Relaxed structures: Fm-3m Ir(111) on P63/mmc Ti3AlC2(0001)

4 cells of Ir(111) on 3 of Ti3AlC2(0001), with [1-10] along [1-100]; the film is strained by −2.0% and −2.0% in the plane and +1.2% along its normal. The learned potential PET-MAD placed the film on the substrate, for up to three pairs of terminations. DFT then relaxed up to 6 Å on each side of the interface, with the rest of the substrate held and the rest of the film rigid, and the same atoms of each slab alone.

The interface (Al6C12Ir24Ti18), relaxed in r2SCAN+rVV10:
60
Lattice="0 5.3121 0 -4.6004 -2.6561 0 0 0 43.2" pbc="T T F"
Al -3.063 -0.002 6.743
Al -4.597 2.655 6.743
Al -1.53 2.655 6.743
Ti -1.535 -0.886 8.983
Ti -3.068 1.77 8.983
Ti -0.001 1.77 8.983
C -1.534 0.884 10.071
C -3.068 3.54 10.071
C -0.001 3.54 10.071
Ti -3.069 0 11.351
Ti -0.002 0 11.351
Ti -1.535 2.656 11.351
C -1.534 -0.885 12.64
C -3.067 1.771 12.64
C 0 1.771 12.64
Ti -3.067 -1.771 13.719
Ti -1.534 0.885 13.719
Ti 0 3.541 13.719
Al -3.067 0 15.999
Al 0 0 15.999
Al -1.534 2.656 15.999
Ti -3.067 -1.771 18.279
Ti -1.534 0.885 18.279
Ti 0 3.541 18.279
C -1.535 -0.883 19.36
C -3.071 1.774 19.358
C -0.003 1.77 19.357
Ti -0.007 -0.001 20.642
Ti -3.069 0.007 20.661
Ti -1.532 2.655 20.659
C -3.061 -1.766 21.907
C -4.599 0.871 21.944
C -1.547 0.898 21.943
Ti -4.584 -0.944 23.044
Ti -1.515 -0.873 23.047
Ti -3.109 1.823 23.037
Ir -0.328 -0.174 25.2
Ir -2.674 -1.538 25.319
Ir -2.646 1.106 25.394
Ir -0.386 2.51 25.384
Ir -4.198 -1.502 27.602
Ir -1.877 -0.216 27.604
Ir -4.185 1.149 27.597
Ir -1.904 2.455 27.596
Ir -3.422 -0.185 29.822
Ir -1.123 1.139 29.823
Ir -3.423 2.47 29.834
Ir -1.121 3.793 29.836
Ir -2.655 -1.514 32.066
Ir -0.355 -0.186 32.066
Ir -2.655 1.142 32.066
Ir -0.355 2.47 32.066
Ir -4.186 -1.517 34.287
Ir -1.885 -0.189 34.287
Ir -4.186 1.139 34.287
Ir -1.885 2.467 34.287
Ir -3.418 -0.189 36.481
Ir -1.117 1.139 36.481
Ir -3.418 2.467 36.481
Ir -1.117 3.795 36.481

The strained slab of Fm-3m Ir(111) alone (Ir24), relaxed in r2SCAN+rVV10:
24
Lattice="0 5.3121 0 -4.6004 -2.6561 0 0 0 25.6" pbc="T T F"
Ir -2.659 -1.531 7.261
Ir -0.359 -0.203 7.261
Ir -2.659 1.125 7.261
Ir -0.359 2.453 7.26
Ir -4.184 -1.513 9.455
Ir -1.884 -0.186 9.454
Ir -4.184 1.143 9.455
Ir -1.884 2.47 9.455
Ir -3.414 -0.179 11.682
Ir -1.114 1.149 11.682
Ir -3.414 2.477 11.682
Ir -1.114 3.805 11.682
Ir -2.655 -1.516 13.926
Ir -0.354 -0.188 13.926
Ir -2.655 1.14 13.926
Ir -0.354 2.468 13.926
Ir -4.185 -1.518 16.147
Ir -1.885 -0.19 16.147
Ir -4.185 1.138 16.147
Ir -1.885 2.466 16.147
Ir -3.417 -0.191 18.341
Ir -1.117 1.137 18.341
Ir -3.417 2.465 18.341
Ir -1.117 3.793 18.341

The interface (Al6C12Ir24Ti18), relaxed in r2SCAN+rVV10:
60
Lattice="0 5.3121 0 -4.6004 -2.6561 0 0 0 43.2" pbc="T T F"
Ti -3.068 -1.77 6.81
Ti -1.535 0.886 6.81
Ti -0.001 3.542 6.81
C -1.534 -0.885 7.849
C -3.067 1.771 7.849
C 0 1.771 7.849
Ti -3.069 0.001 9.167
Ti -0.002 0.001 9.167
Ti -1.535 2.657 9.167
C -3.066 -1.771 10.445
C -4.599 0.886 10.445
C -1.532 0.886 10.445
Ti -1.534 -0.885 11.517
Ti -3.067 1.771 11.517
Ti 0 1.771 11.517
Al -3.067 0 13.798
Al 0 0 13.798
Al -1.534 2.656 13.798
Ti -1.534 -0.885 16.078
Ti -3.067 1.771 16.078
Ti 0 1.771 16.078
C -3.067 -1.771 17.157
C -1.534 0.885 17.157
C 0 3.541 17.157
Ti -4.599 -2.653 18.443
Ti -3.07 -0.001 18.442
Ti -1.534 2.656 18.448
C -4.593 -0.889 19.738
C -3.066 1.787 19.731
C -1.545 4.419 19.728
Ti -3.067 -1.765 20.834
Ti -4.594 0.902 20.791
Ti -1.542 0.869 20.788
Al -0.203 -0.088 23.117
Al -3.086 0.275 23.099
Al -1.196 2.432 23.097
Ir -4.085 -0.996 24.991
Ir -1.764 0.364 25.234
Ir -4.066 1.666 25.312
Ir -1.793 3.05 25.354
Ir -3.298 0.339 27.507
Ir -0.998 1.69 27.49
Ir -3.324 3.008 27.529
Ir -1.002 4.344 27.527
Ir -2.537 -0.975 29.745
Ir -2.533 1.685 29.736
Ir -0.231 3.02 29.731
Ir -0.242 0.367 29.756
Ir -4.068 -0.965 31.98
Ir -1.768 0.363 31.98
Ir -4.068 1.691 31.98
Ir -1.768 3.019 31.98
Ir -3.298 0.36 34.201
Ir -0.998 1.689 34.201
Ir -3.298 3.017 34.201
Ir -0.998 4.345 34.201
Ir -2.53 -0.968 36.395
Ir -0.23 0.36 36.395
Ir -2.53 1.688 36.395
Ir -0.23 3.016 36.395
